Relaxed structures from a DFT study of Sb on O's site at the I2 stacking fault on (0001) in ZnO (P63mc)

They can include metastable forms and reference structures, such as a clean host or a free molecule. Learned potentials proposed many of the starting structures, and made any amorphous part.

A guest at one site (O119SbZn120, charge -1), relaxed in r2SCAN:
240
Lattice="9.7068 -5.6042 0 0 11.2085 0 -1.6178 -0.934 26.0828" pbc="T T T"
O 4.851 -2.801 1.928
O 8.092 -2.801 1.941
O 0.002 0 1.947
O 3.236 -0.003 1.941
O 6.472 -0.001 1.933
O 1.617 2.802 1.941
O 4.856 2.803 1.928
O 8.087 2.802 1.942
O 0.001 5.6 1.928
O 3.236 5.604 1.933
O 6.471 5.601 1.942
O 1.621 8.407 1.941
Zn 6.467 -3.734 2.556
Zn 1.62 -0.935 2.576
Zn 4.859 -0.938 2.567
Zn 8.09 -0.929 2.568
Zn 0.001 1.869 2.576
Zn 3.241 1.87 2.557
Zn 6.466 1.865 2.568
Zn 1.618 4.675 2.567
Zn 4.849 4.666 2.568
Zn 8.089 4.669 2.574
Zn 0.001 7.466 2.556
Zn 3.241 7.469 2.568
O 6.461 -3.73 4.52
O 1.622 -0.936 4.548
O 4.865 -0.941 4.533
O 8.09 -0.922 4.533
O 0.001 1.871 4.548
O 3.247 1.874 4.521
O 6.461 1.862 4.533
O 1.618 4.682 4.533
O 4.844 4.663 4.533
O 8.087 4.668 4.547
O 0.001 7.459 4.52
O 3.248 7.466 4.533
Zn 8.072 -2.792 5.149
Zn 3.255 0.009 5.15
Zn 1.636 2.813 5.15
Zn 8.09 2.781 5.149
Zn 6.454 5.614 5.149
Zn 1.619 8.385 5.149
Zn 4.853 -2.802 5.193
Zn 0.001 0 5.175
Zn 6.472 0 5.191
Zn 4.856 2.803 5.193
Zn 0.001 5.602 5.193
Zn 3.237 5.604 5.191
O 8.052 -2.786 7.108
O 3.269 0.024 7.109
O 1.656 2.818 7.109
O 8.095 2.761 7.108
O 6.439 5.629 7.108
O 1.614 8.366 7.108
O 4.845 -2.797 7.156
O 0.001 0 7.156
O 6.472 0 7.154
O 4.863 2.807 7.157
O 0.001 5.594 7.156
O 3.236 5.604 7.154
Zn 1.673 -0.966 7.674
Zn 0.001 1.931 7.673
Zn 8.035 4.638 7.673
Zn 6.466 -3.733 7.81
Zn 4.854 -0.929 7.806
Zn 8.086 -0.937 7.806
Zn 3.243 1.871 7.81
Zn 6.477 1.866 7.806
Zn 1.623 4.667 7.806
Zn 4.855 4.675 7.806
Zn 0.001 7.465 7.81
Zn 3.232 7.47 7.806
O 1.71 -0.987 9.62
O 0.001 1.974 9.62
O 7.999 4.617 9.619
O 6.471 -3.735 9.776
O 4.854 -0.931 9.766
O 8.088 -0.936 9.766
O 3.238 1.869 9.777
O 6.475 1.867 9.766
O 1.621 4.668 9.766
O 4.855 4.673 9.766
O 0.001 7.471 9.776
O 3.234 7.472 9.766
Zn 0.001 0 9.947
Zn 4.847 -2.798 10.411
Zn 8.101 -2.816 10.436
Zn 3.219 -0.002 10.436
Zn 6.472 0 10.399
Zn 1.608 2.788 10.436
Zn 4.862 2.807 10.411
Zn 8.097 2.818 10.435
Zn 0.001 5.595 10.411
Zn 3.237 5.604 10.399
Zn 6.49 5.602 10.436
Zn 1.612 8.423 10.436
O 4.785 -2.762 12.391
O 7.973 -2.662 12.41
Sb 0.001 0.001 12.398
O 3.42 0.031 12.41
O 6.473 -0.002 12.37
O 8.025 2.628 12.409
O 4.923 2.842 12.392
O 1.737 2.945 12.41
O 0.001 5.524 12.391
O 3.235 5.605 12.37
O 6.288 5.635 12.409
O 1.681 8.235 12.41
Zn 3.152 -1.819 13.023
Zn 0.001 3.638 13.023
Zn 6.557 3.785 13.023
Zn 6.347 -1.806 13.055
Zn 8.098 0.792 13.056
Zn 4.974 1.011 13.056
Zn 3.363 3.801 13.056
Zn 1.61 6.398 13.055
Zn 4.735 6.616 13.056
Zn 7.721 -4.461 13.205
Zn 1.986 1.146 13.204
Zn -0.002 8.917 13.205
O 3.21 -1.853 15.022
O 6.417 -1.845 15.045
O 8.097 0.874 15.045
O 4.903 0.969 15.045
O 0.001 3.706 15.022
O 3.291 3.76 15.045
O 6.498 3.751 15.022
O 1.612 6.479 15.045
O 4.806 6.574 15.045
O 7.974 -4.604 15.198
O 1.734 1 15.198
O 0.001 9.207 15.198
Zn 1.584 -0.914 15.629
Zn 0.001 1.828 15.629
Zn 8.124 4.69 15.629
Zn 8.08 -0.997 15.655
Zn 4.805 -0.895 15.655
Zn 6.531 1.89 15.655
Zn 1.628 4.608 15.655
Zn 4.903 4.709 15.655
Zn 3.178 7.494 15.655
Zn 6.361 -3.673 15.757
Zn 3.347 1.932 15.756
Zn 0.001 7.344 15.757
O 8.084 -0.951 17.642
O 1.616 -0.934 17.638
O 4.843 -0.922 17.642
O 0.001 1.865 17.638
O 6.489 1.871 17.642
O 1.624 4.653 17.642
O 4.866 4.682 17.642
O 8.092 4.671 17.638
O 3.22 7.475 17.642
O 6.435 -3.716 17.719
O 3.273 1.889 17.719
O 0.001 7.429 17.719
Zn 8.083 -4.667 18.231
Zn 1.625 0.937 18.23
Zn 0 9.332 18.231
Zn 3.224 -1.862 18.254
Zn 6.456 -1.843 18.284
Zn 4.884 0.934 18.284
Zn 8.075 0.907 18.284
Zn 0 3.722 18.254
Zn 6.484 3.742 18.254
Zn 3.252 3.762 18.284
Zn 1.633 6.511 18.284
Zn 4.824 6.538 18.284
O 8.088 -4.67 20.227
O 3.236 -1.869 20.238
O 1.62 0.934 20.226
O 0 3.736 20.238
O 6.472 3.735 20.238
O 0 9.338 20.227
O 6.469 -1.86 20.261
O 4.864 0.933 20.261
O 8.084 0.926 20.26
O 3.24 3.744 20.261
O 1.624 6.531 20.261
O 4.845 6.536 20.26
Zn 6.475 -3.739 20.845
Zn 1.613 -0.932 20.839
Zn 0 1.861 20.839
Zn 3.233 1.866 20.845
Zn 8.095 4.673 20.841
Zn 0 7.475 20.845
Zn 4.846 -0.935 20.868
Zn 8.094 -0.941 20.87
Zn 6.476 1.875 20.87
Zn 1.614 4.663 20.868
Zn 4.863 4.669 20.87
Zn 3.233 7.478 20.87
O 6.473 -3.738 22.828
O 1.616 -0.934 22.822
O 4.851 -0.935 22.843
O 8.091 -0.936 22.846
O 0 1.865 22.822
O 3.235 1.867 22.829
O 6.474 1.871 22.845
O 1.617 4.667 22.843
O 4.858 4.669 22.845
O 8.091 4.67 22.824
O 0 7.473 22.828
O 3.236 7.474 22.846
Zn 8.09 -4.672 23.447
Zn 1.616 0.932 23.445
Zn 0 9.341 23.447
Zn 3.229 -1.864 23.454
Zn 6.47 -1.873 23.451
Zn 4.853 0.936 23.451
Zn 8.093 0.935 23.455
Zn 0.001 3.727 23.454
Zn 3.238 3.733 23.451
Zn 6.479 3.74 23.46
Zn 1.614 6.538 23.451
Zn 4.857 6.54 23.455
O 8.09 -4.673 25.424
O 3.233 -1.866 25.427
O 6.471 -1.872 25.425
O 1.616 0.932 25.422
O 4.855 0.934 25.425
O 8.091 0.935 25.43
O 0.002 3.731 25.427
O 3.238 3.736 25.425
O 6.475 3.737 25.434
O 1.615 6.538 25.425
O 4.856 6.537 25.43
O -0.001 9.341 25.424
Zn 4.854 -0.935 26.046
Zn 8.09 -0.937 26.042
Zn 3.236 1.867 26.042
Zn 1.618 4.669 26.046
Zn 3.234 7.472 26.042
Zn 6.475 -3.737 26.053
Zn -1.615 -0.933 26.057
Zn 1.616 -0.934 26.052
Zn 0 1.865 26.052
Zn 6.471 1.868 26.052
Zn 4.854 4.669 26.052
Zn 0.002 7.474 26.053

A guest at one site (O119SbZn120, charge -1), relaxed in r2SCAN:
240
Lattice="9.7068 -5.6042 0 0 11.2085 0 -1.6178 -0.934 26.0828" pbc="T T T"
O 4.851 2.801 1.95
O 4.854 -2.799 1.958
O 8.092 -2.804 1.958
O 0.002 0.001 1.959
O 3.236 0.002 1.957
O 6.469 0 1.952
O 1.62 2.802 1.957
O 8.087 2.802 1.958
O 0.003 5.603 1.958
O 3.235 5.602 1.952
O 6.47 5.603 1.958
O 1.618 8.41 1.958
Zn 6.472 -3.736 2.576
Zn 1.619 -0.933 2.584
Zn 4.855 -0.933 2.584
Zn 8.088 -0.933 2.573
Zn 0.001 1.869 2.584
Zn 3.237 1.869 2.584
Zn 6.469 1.868 2.576
Zn 1.619 4.671 2.584
Zn 4.852 4.668 2.576
Zn 8.089 4.67 2.58
Zn 0 7.473 2.576
Zn 3.236 7.471 2.573
O 6.473 -3.737 4.544
O 8.09 -0.934 4.542
O 6.47 1.868 4.544
O 4.852 4.669 4.544
O 0 7.474 4.544
O 3.236 7.473 4.542
O 1.619 -0.936 4.555
O 4.859 -0.936 4.555
O -0.001 1.87 4.555
O 3.239 1.87 4.555
O 1.619 4.676 4.555
O 8.085 4.668 4.553
Zn 4.854 -2.809 5.179
Zn 8.083 -2.797 5.18
Zn -0.003 -0.002 5.174
Zn 3.24 -0.002 5.176
Zn 6.479 0.003 5.18
Zn 1.619 2.806 5.176
Zn 4.861 2.806 5.183
Zn 8.089 2.795 5.179
Zn -0.006 5.608 5.179
Zn 3.242 5.609 5.18
Zn 6.465 5.607 5.179
Zn 1.619 8.398 5.18
O 4.855 -2.818 7.143
O 8.076 -2.794 7.146
O -0.007 -0.005 7.144
O 3.244 -0.004 7.145
O 6.486 0.007 7.144
O 1.618 2.811 7.145
O 4.867 2.81 7.148
O 8.088 2.786 7.143
O -0.013 5.613 7.143
O 3.25 5.613 7.144
O 6.457 5.611 7.143
O 1.618 8.391 7.146
Zn 4.877 -0.947 7.75
Zn 1.618 4.697 7.75
Zn 8.067 4.657 7.749
Zn 6.472 -3.739 7.808
Zn 1.618 -0.946 7.755
Zn 8.092 -0.933 7.809
Zn -0.01 1.874 7.755
Zn 3.247 1.874 7.756
Zn 6.472 1.866 7.81
Zn 4.852 4.672 7.81
Zn -0.002 7.474 7.808
Zn 3.238 7.474 7.809
O 4.909 -0.966 9.705
O 1.618 -0.942 9.718
O -0.007 1.872 9.718
O 3.243 1.872 9.719
O 8.035 4.638 9.705
O 1.619 4.734 9.705
O 6.484 -3.746 9.773
O 8.104 -0.939 9.773
O 6.46 1.858 9.774
O 4.84 4.665 9.774
O -0.002 7.487 9.773
O 3.239 7.487 9.773
Zn -0.048 -0.028 10.269
Zn 3.285 -0.029 10.269
Zn 1.618 2.859 10.269
Zn 4.867 -2.804 10.422
Zn 8.1 -2.808 10.431
Zn 6.479 -0.01 10.422
Zn 4.844 2.796 10.432
Zn 8.077 2.801 10.422
Zn 0.006 5.616 10.422
Zn 3.231 5.616 10.422
Zn 6.465 5.594 10.422
Zn 1.618 8.418 10.431
O -0.087 -0.051 12.218
O 3.324 -0.051 12.219
O 1.618 2.903 12.219
O 4.859 -2.8 12.387
O 8.094 -2.805 12.403
O 6.473 -0.006 12.387
O 4.849 2.799 12.404
O 8.084 2.804 12.387
O 0.005 5.608 12.387
O 3.231 5.608 12.387
O 6.471 5.598 12.387
O 1.618 8.412 12.403
Zn 1.618 0.934 12.55
Zn 6.473 -1.869 13.045
Zn 3.235 -1.846 13.05
Zn 8.09 0.934 13.015
Zn 0.019 3.724 13.05
Zn 6.471 3.736 13.045
Zn 1.618 6.539 13.045
Zn 4.854 6.538 13.015
Zn 8.11 -4.68 13.05
Zn 4.834 0.924 13.051
Zn 3.218 3.724 13.051
Zn 0.002 9.363 13.05
O 7.908 -4.652 15.025
O 3.309 -2.032 15.026
O 6.414 -1.835 15.028
Sb 1.619 0.935 14.988
O 8.09 0.933 14.986
O 5.036 0.953 15.026
O 6.528 3.769 15.028
O -0.105 3.881 15.026
O 3.343 3.884 15.026
O 1.618 6.472 15.028
O 4.853 6.539 14.986
O -0.075 9.174 15.025
Zn 6.358 -3.672 15.678
Zn 4.779 -0.89 15.657
Zn 7.979 -0.869 15.677
Zn 6.586 1.932 15.678
Zn 1.619 4.583 15.657
Zn 4.966 4.737 15.678
Zn 8.165 4.714 15.657
Zn -0.001 7.342 15.678
Zn 3.237 7.344 15.677
Zn 1.616 -1.356 15.803
Zn -0.367 2.077 15.803
Zn 3.602 2.08 15.801
O 6.445 -3.726 17.662
O 4.855 -0.935 17.654
O 8.068 -0.917 17.662
O 6.497 1.878 17.662
O 1.618 4.672 17.654
O 4.875 4.688 17.662
O 8.087 4.669 17.654
O -0.004 7.445 17.662
O 3.24 7.445 17.662
O 1.617 -1.052 17.785
O -0.102 1.927 17.785
O 3.338 1.927 17.785
Zn 1.618 0.934 18.089
Zn 8.037 -4.694 18.319
Zn 3.281 -1.901 18.318
Zn 6.468 -1.866 18.284
Zn 4.905 0.911 18.318
Zn 8.089 0.934 18.307
Zn 6.474 3.738 18.284
Zn -0.006 3.792 18.318
Zn 3.241 3.793 18.318
Zn 1.618 6.535 18.284
Zn 4.853 6.539 18.307
Zn -0.046 9.307 18.319
O 1.618 0.934 20.157
O 8.067 -4.681 20.297
O 3.256 -1.881 20.296
O 6.473 -1.869 20.267
O 4.876 0.923 20.297
O 8.089 0.934 20.282
O 6.469 3.735 20.267
O -0.001 3.761 20.296
O 3.237 3.761 20.297
O 1.618 6.541 20.267
O 4.853 6.539 20.282
O -0.021 9.327 20.297
Zn 1.618 -0.913 20.812
Zn 0.018 1.858 20.812
Zn 3.218 1.858 20.811
Zn 6.466 -3.728 20.898
Zn 4.862 -0.939 20.903
Zn 8.08 -0.933 20.898
Zn 6.477 1.876 20.898
Zn 1.618 4.68 20.903
Zn 4.863 4.671 20.898
Zn 8.081 4.666 20.904
Zn 0.004 7.464 20.898
Zn 3.231 7.464 20.898
O 1.617 -0.929 22.815
O 0.004 1.865 22.815
O 3.231 1.865 22.815
O 6.469 -3.733 22.875
O 4.855 -0.935 22.878
O 8.084 -0.933 22.874
O 6.474 1.872 22.874
O 1.617 4.673 22.878
O 4.858 4.671 22.874
O 8.087 4.669 22.879
O 0.002 7.469 22.875
O 3.234 7.468 22.874
Zn 1.617 0.934 23.443
Zn 8.102 -4.662 23.461
Zn 3.222 -1.861 23.459
Zn 6.469 -1.867 23.491
Zn 4.841 0.943 23.458
Zn 8.089 0.934 23.485
Zn -0.001 3.721 23.459
Zn 3.237 3.722 23.458
Zn 6.473 3.738 23.491
Zn 1.618 6.537 23.491
Zn 4.853 6.538 23.485
Zn 0.013 9.347 23.461
O 8.094 -4.668 25.443
O 3.23 -1.865 25.44
O 1.617 0.934 25.427
O 4.849 0.937 25.44
O 0 3.73 25.44
O 3.236 3.732 25.44
O 0.004 9.344 25.442
O 6.471 -1.868 25.464
O 8.089 0.934 25.46
O 6.472 3.737 25.464
O 1.618 6.539 25.464
O 4.853 6.539 25.46
Zn 3.236 -3.729 26.067
Zn 6.477 -3.74 26.067
Zn -1.613 -0.931 26.065
Zn 1.618 -0.928 26.065
Zn 4.848 -0.931 26.059
Zn 0.005 1.866 26.065
Zn 3.231 1.865 26.059
Zn 6.466 1.865 26.067
Zn -1.611 4.667 26.067
Zn 1.617 4.664 26.059
Zn 4.848 4.668 26.067
Zn -0.001 7.479 26.067

A guest at one site (O119SbZn120, charge -1), relaxed in r2SCAN:
240
Lattice="9.7068 -5.6042 0 0 11.2085 0 -1.6178 -0.934 26.0828" pbc="T T T"
O 4.853 -2.82 1.934
O 8.077 -2.794 1.933
O -0.008 -0.008 1.918
O 3.237 -0.01 1.941
O 6.482 -0.007 1.917
O 1.613 2.804 1.941
O 4.862 2.804 1.941
O 8.104 2.81 1.933
O -0.013 5.609 1.934
O 3.237 5.613 1.917
O 6.488 5.609 1.933
O 1.621 8.388 1.933
Zn 1.601 -0.949 2.545
Zn 4.874 -0.949 2.546
Zn -0.019 1.857 2.545
Zn 6.493 1.857 2.545
Zn 1.618 4.691 2.546
Zn 4.857 4.691 2.545
Zn 6.473 -3.738 2.595
Zn 8.088 -0.935 2.598
Zn 3.238 1.866 2.552
Zn 8.093 4.669 2.598
Zn 0.002 7.471 2.595
Zn 3.237 7.468 2.597
O 1.581 -0.958 4.504
O 4.894 -0.957 4.504
O -0.036 1.844 4.504
O 6.511 1.843 4.504
O 3.238 1.866 4.53
O 1.62 4.712 4.504
O 4.855 4.712 4.504
O 6.473 -3.738 4.557
O 8.09 -0.936 4.561
O 8.091 4.668 4.561
O 0.002 7.47 4.557
O 3.238 7.47 4.561
Zn 3.237 -0.06 5.051
Zn 1.569 2.829 5.051
Zn 4.906 2.829 5.051
Zn 4.856 -2.805 5.207
Zn 8.09 -2.805 5.207
Zn 0.007 0.001 5.217
Zn 6.468 0.001 5.217
Zn 8.092 2.8 5.207
Zn 0.002 5.603 5.207
Zn 3.238 5.597 5.217
Zn 6.473 5.603 5.207
Zn 1.619 8.404 5.207
O 3.237 -0.099 6.992
O 1.535 2.848 6.992
O 4.94 2.849 6.992
O 4.846 -2.817 7.169
O 8.084 -2.79 7.169
O 0.038 0.019 7.186
O 6.437 0.019 7.186
O 8.098 2.814 7.169
O -0.014 5.601 7.169
O 3.238 5.561 7.186
O 6.489 5.601 7.169
O 1.629 8.391 7.169
Zn 3.238 1.866 7.345
Zn 6.473 -3.738 7.799
Zn 1.663 -0.935 7.831
Zn 4.812 -0.934 7.832
Zn 8.063 -0.92 7.809
Zn 0.025 1.903 7.831
Zn 6.45 1.903 7.832
Zn 1.6 4.63 7.831
Zn 4.876 4.63 7.832
Zn 8.118 4.684 7.809
Zn 3.237 7.438 7.809
Zn 0.002 7.47 7.799
O 6.472 -3.737 9.766
O 1.571 -1.114 9.801
O 4.901 -1.111 9.802
O 8.009 -0.888 9.785
O -0.177 1.913 9.8
Sb 3.238 1.867 9.797
O 6.652 1.914 9.801
O 8.173 4.716 9.785
O 1.491 4.795 9.801
O 4.986 4.799 9.801
O 3.238 7.375 9.785
O 0.003 7.469 9.766
Zn 4.841 -2.948 10.446
Zn 7.971 -2.72 10.446
Zn 0.105 0.058 10.397
Zn 6.37 0.058 10.398
Zn 8.212 2.884 10.446
Zn 3.238 5.483 10.398
Zn -0.129 5.662 10.446
Zn 6.606 5.665 10.446
Zn 1.633 8.258 10.447
Zn 3.235 -0.42 10.625
Zn 1.256 3.007 10.625
Zn 5.218 3.01 10.623
O 4.846 -2.865 12.436
O 8.043 -2.766 12.436
O 0.037 0.018 12.402
O 6.438 0.018 12.403
O 8.14 2.839 12.436
O -0.055 5.625 12.436
O 3.238 5.562 12.403
O 6.531 5.625 12.436
O 1.629 8.344 12.436
O 3.238 -0.136 12.607
O 1.504 2.867 12.606
O 4.972 2.867 12.607
Zn 8.147 -4.634 13.039
Zn 6.413 -1.841 13.039
Zn 1.654 0.952 13.042
Zn 4.822 0.952 13.041
Zn 8.036 0.97 13.039
Zn 3.238 3.695 13.041
Zn 1.614 6.469 13.038
Zn 4.861 6.47 13.039
Zn 0.063 9.367 13.039
Zn 3.238 -2.003 13.159
Zn -0.113 3.801 13.159
Zn 6.589 3.801 13.159
O 8.107 -4.656 15.032
O 6.452 -1.864 15.032
O 8.076 0.948 15.032
O 1.614 6.515 15.032
O 4.861 6.515 15.032
O 0.024 9.344 15.032
O 3.238 -1.921 15.125
O 1.619 0.932 15.056
O 4.856 0.932 15.055
O 3.238 3.734 15.055
O -0.043 3.76 15.125
O 6.518 3.76 15.125
Zn 6.474 -3.738 15.635
Zn 0.002 7.471 15.635
Zn 1.633 -0.929 15.667
Zn 4.842 -0.929 15.667
Zn 8.039 -0.906 15.684
Zn 0.015 1.874 15.667
Zn 3.238 1.866 15.661
Zn 6.461 1.875 15.666
Zn 1.619 4.653 15.667
Zn 4.856 4.653 15.666
Zn 8.143 4.699 15.684
Zn 3.238 7.411 15.684
O 6.474 -3.738 17.624
O 4.853 -0.936 17.65
O 0.004 1.867 17.65
O 3.237 1.866 17.646
O 6.471 1.868 17.65
O 1.619 4.666 17.65
O 4.856 4.666 17.65
O 0.002 7.471 17.624
O 1.622 -0.935 17.65
O 8.075 -0.927 17.66
O 8.107 4.678 17.66
O 3.237 7.453 17.66
Zn 3.237 -1.879 18.249
Zn -0.006 3.739 18.249
Zn 6.482 3.739 18.248
Zn 8.09 -4.661 18.261
Zn 6.464 -1.877 18.261
Zn 1.621 0.933 18.261
Zn 4.854 0.933 18.259
Zn 8.092 0.943 18.259
Zn 3.237 3.733 18.259
Zn 1.609 6.532 18.261
Zn 4.866 6.532 18.259
Zn 0.011 9.332 18.261
O 8.091 -4.668 20.238
O 3.237 -1.872 20.231
O 6.47 -1.872 20.237
O 1.62 0.932 20.24
O 4.854 0.932 20.237
O 8.093 0.936 20.235
O 0 3.735 20.231
O 3.237 3.733 20.237
O 6.477 3.736 20.231
O 1.616 6.535 20.238
O 4.859 6.536 20.235
O 0.005 9.337 20.238
Zn 8.09 -0.935 20.846
Zn 6.472 1.869 20.848
Zn 4.857 4.666 20.848
Zn 3.238 7.469 20.846
Zn 6.474 -3.739 20.857
Zn 1.623 -0.936 20.854
Zn 4.852 -0.936 20.852
Zn 0.003 1.869 20.854
Zn 3.237 1.866 20.857
Zn 1.618 4.665 20.852
Zn 8.094 4.67 20.85
Zn 0.002 7.471 20.858
O 6.474 -3.74 22.828
O 1.62 -0.935 22.83
O 4.853 -0.935 22.827
O 8.092 -0.935 22.82
O 0.003 1.866 22.83
O 3.236 1.866 22.831
O 6.472 1.865 22.822
O 1.619 4.666 22.827
O 4.854 4.668 22.822
O 8.093 4.67 22.826
O 0.001 7.472 22.829
O 3.238 7.471 22.821
Zn 6.474 -1.869 23.442
Zn 8.089 0.932 23.447
Zn 6.472 3.734 23.441
Zn 1.621 6.537 23.442
Zn 4.854 6.535 23.447
Zn 8.091 -4.672 23.452
Zn 3.237 -1.873 23.451
Zn 1.619 0.932 23.456
Zn 4.857 0.933 23.451
Zn -0.001 3.735 23.451
Zn 3.239 3.735 23.451
Zn 0.002 9.339 23.452
O 8.088 -4.67 25.423
O 3.237 -1.874 25.422
O 6.476 -1.871 25.41
O 1.619 0.932 25.429
O 4.858 0.935 25.422
O 8.09 0.932 25.416
O -0.002 3.736 25.422
O 3.241 3.736 25.422
O 6.47 3.733 25.409
O 1.62 6.54 25.41
O 4.855 6.536 25.416
O 0.003 9.335 25.423
Zn 4.86 -0.939 26.037
Zn 1.62 4.674 26.037
Zn 8.085 4.665 26.038
Zn 6.467 -3.734 26.051
Zn 1.62 -0.94 26.053
Zn 8.084 -0.933 26.052
Zn -0.001 1.868 26.053
Zn 3.241 1.868 26.052
Zn 6.479 1.871 26.051
Zn 4.862 4.671 26.052
Zn 0.002 7.463 26.051
Zn 3.237 7.463 26.052
